Relaxed structures: Fm-3m CaS(100) on Cmcm BaZnOS(010)

3 cells of CaS(100) on 2 of BaZnOS(010), with [011] along [100]; the film is strained by +1.1% and −2.2% in the plane and +0.4% along its normal. The learned potential PET-MAD placed the film on the substrate, for up to three pairs of terminations. DFT then relaxed up to 6 Å on each side of the interface, with the rest of the substrate held and the rest of the film rigid, and the same atoms of each slab alone.

The interface (12 Ba, 21 Ca, 12 O, 33 S and 12 Zn atoms), relaxed in r2SCAN+rVV10:
90
Lattice="3.932 0 0 0 12.1887 0 0 0 51.2" pbc="T T F"
S 1.965 1.525 6.844
S 1.965 7.619 6.844
Zn 3.93 1.521 8.012
Ba 1.967 4.568 8.012
Zn 3.93 7.616 8.012
Ba 1.967 10.662 8.012
O 3.928 3.073 9.306
O 3.929 6.058 9.295
O 3.928 9.168 9.306
O 3.929 12.152 9.295
Ba 1.97 1.526 10.65
Zn 0 4.57 10.594
Ba 1.97 7.62 10.65
Zn 0 10.664 10.594
S 1.966 4.571 11.79
S 1.966 10.665 11.79
S 0 1.524 13.242
S 0 7.618 13.242
Ba 0 4.571 14.354
Ba 0 10.665 14.354
Zn 1.966 1.524 14.461
Zn 1.966 7.618 14.461
O 1.966 0 15.725
O 1.966 3.047 15.725
O 1.966 6.094 15.725
O 1.966 9.142 15.725
Zn 1.966 4.571 16.989
Zn 1.966 10.665 16.989
Ba 0 1.524 17.096
Ba 0 7.618 17.096
S 0 4.571 18.208
S 0 10.665 18.208
S 1.965 1.524 19.632
S 1.965 7.619 19.645
Zn 3.931 1.521 20.817
Ba 1.965 4.604 20.778
Ba 1.965 10.632 20.778
Zn 0 7.615 20.879
O 3.931 0.031 22.118
O 3.93 3.001 22.129
O 3.929 6.112 22.138
O 3.929 9.108 22.15
Ba 1.966 1.523 23.384
Zn 3.93 4.572 23.385
Zn 3.93 10.658 23.384
Ba 1.973 7.619 23.604
S 1.963 4.532 24.516
S 1.963 10.705 24.515
S 3.92 7.623 26.787
Ca 1.955 5.485 27.193
Ca 1.955 9.762 27.192
S 3.921 3.475 27.371
S 3.921 11.774 27.368
Ca 1.955 1.53 27.536
Ca 3.919 7.624 30.041
Ca 3.919 3.58 30.142
S 1.953 5.63 30.063
S 1.954 9.619 30.062
Ca 3.92 11.669 30.141
S 1.954 1.53 30.229
Ca 1.953 1.53 32.963
S 3.919 3.562 32.963
Ca 1.953 5.593 32.963
S 3.919 7.624 32.963
Ca 1.953 9.656 32.963
S 3.919 11.687 32.963
S 1.953 1.53 35.817
Ca 3.919 3.562 35.817
S 1.953 5.593 35.817
Ca 3.919 7.624 35.817
S 1.953 9.656 35.817
Ca 3.919 11.687 35.817
Ca 1.953 1.53 38.672
S 3.919 3.562 38.672
Ca 1.953 5.593 38.672
S 3.919 7.624 38.672
Ca 1.953 9.656 38.672
S 3.919 11.687 38.672
S 1.954 1.529 41.498
Ca 3.921 3.561 41.533
S 1.954 5.592 41.498
Ca 3.921 7.623 41.533
S 1.954 9.655 41.498
Ca 3.921 11.686 41.533
Ca 1.957 1.527 44.296
Ca 1.957 5.59 44.296
Ca 1.957 9.653 44.296
S 3.922 3.56 44.378
S 3.922 7.622 44.378
S 3.922 11.685 44.378

The strained slab of Fm-3m CaS(100) alone (21 Ca and 21 S atoms), relaxed in r2SCAN+rVV10:
42
Lattice="3.932 0 0 0 12.1887 0 0 0 30.24" pbc="T T F"
S 3.918 3.562 6.557
S 3.918 7.625 6.557
S 3.918 11.688 6.557
Ca 1.952 1.53 6.651
Ca 1.952 5.593 6.651
Ca 1.952 9.656 6.651
S 1.951 1.531 9.433
Ca 3.917 3.563 9.411
S 1.951 5.594 9.433
Ca 3.917 7.626 9.411
S 1.951 9.657 9.433
Ca 3.917 11.688 9.411
Ca 1.951 1.532 12.266
S 3.917 3.564 12.266
Ca 1.951 5.595 12.266
S 3.917 7.627 12.266
Ca 1.951 9.658 12.266
S 3.917 11.69 12.266
S 1.951 1.532 15.12
Ca 3.917 3.564 15.12
S 1.951 5.595 15.12
Ca 3.917 7.627 15.12
S 1.951 9.658 15.12
Ca 3.917 11.69 15.12
Ca 1.951 1.532 17.974
S 3.917 3.564 17.974
Ca 1.951 5.595 17.974
S 3.917 7.627 17.974
Ca 1.951 9.658 17.974
S 3.917 11.69 17.974
S 1.951 1.532 20.801
Ca 3.918 3.563 20.836
S 1.951 5.595 20.801
Ca 3.918 7.626 20.836
S 1.951 9.657 20.801
Ca 3.918 11.689 20.836
Ca 1.954 1.53 23.599
Ca 1.954 5.593 23.599
Ca 1.954 9.655 23.599
S 3.92 3.562 23.681
S 3.92 7.625 23.681
S 3.92 11.688 23.681
